Relaxed structures: ZrCuGe

In ZrCuGe, every Cu atom was replaced by Li or Ag. Each began in the structure of ZrCuGe, and the atoms and the lattice relaxed within its symmetry.

ZrCuGe (I4/mmm), relaxed in PBEsol (VASP):
{"group": "I4/mmm", "cell": {"a": 3.778, "c": 13.444}, "sites": [["Cu", "4c", 0, 0.5, 0], ["Ge", "4e", 0, 0, 0.3742], ["Zr", "4e", 0, 0, 0.1685]]}

ZrCuGe (I4/mmm), relaxed in OFR2 (VASP):
{"group": "I4/mmm", "cell": {"a": 3.786, "c": 13.468}, "sites": [["Cu", "4c", 0, 0.5, 0], ["Ge", "4e", 0, 0, 0.3739], ["Zr", "4e", 0, 0, 0.1681]]}

ZrLiGe (I4/mmm), relaxed in PBEsol (VASP):
{"group": "I4/mmm", "cell": {"a": 3.792, "c": 14.487}, "sites": [["Ge", "4e", 0, 0, 0.3655], ["Li", "4c", 0, 0.5, 0], ["Zr", "4e", 0, 0, 0.1759]]}

ZrLiGe (I4/mmm), relaxed in OFR2 (VASP):
{"group": "I4/mmm", "cell": {"a": 3.804, "c": 14.521}, "sites": [["Ge", "4e", 0, 0, 0.3648], ["Li", "4c", 0, 0.5, 0], ["Zr", "4e", 0, 0, 0.1753]]}

ZrAgGe (I4/mmm), relaxed in r2SCAN (VASP):
{"group": "I4/mmm", "cell": {"a": 3.906, "c": 14.528}, "sites": [["Ag", "4c", 0, 0.5, 0], ["Ge", "4e", 0, 0, 0.3604], ["Zr", "4e", 0, 0, 0.1721]]}

ZrAgGe (I4/mmm), relaxed in OFR2 (VASP):
{"group": "I4/mmm", "cell": {"a": 3.883, "c": 14.391}, "sites": [["Ag", "4c", 0, 0.5, 0], ["Ge", "4e", 0, 0, 0.3608], ["Zr", "4e", 0, 0, 0.172]]}

ZrAgGe (I4/mmm), held on the lattice of ZrCuGe, relaxed in r2SCAN (VASP):
{"group": "I4/mmm", "cell": {"a": 3.804, "c": 13.554}, "sites": [["Ag", "4c", 0, 0.5, 0], ["Ge", "4e", 0, 0, 0.363], ["Zr", "4e", 0, 0, 0.1718]]}

ZrAgGe (I4/mmm), held on the lattice of ZrCuGe, relaxed in PBEsol (VASP):
{"group": "I4/mmm", "cell": {"a": 3.778, "c": 13.444}, "sites": [["Ag", "4c", 0, 0.5, 0], ["Ge", "4e", 0, 0, 0.3636], ["Zr", "4e", 0, 0, 0.172]]}

ZrAgGe (I4/mmm), held on the lattice of ZrCuGe, relaxed in OFR2 (VASP):
{"group": "I4/mmm", "cell": {"a": 3.786, "c": 13.467}, "sites": [["Ag", "4c", 0, 0.5, 0], ["Ge", "4e", 0, 0, 0.3631], ["Zr", "4e", 0, 0, 0.1717]]}
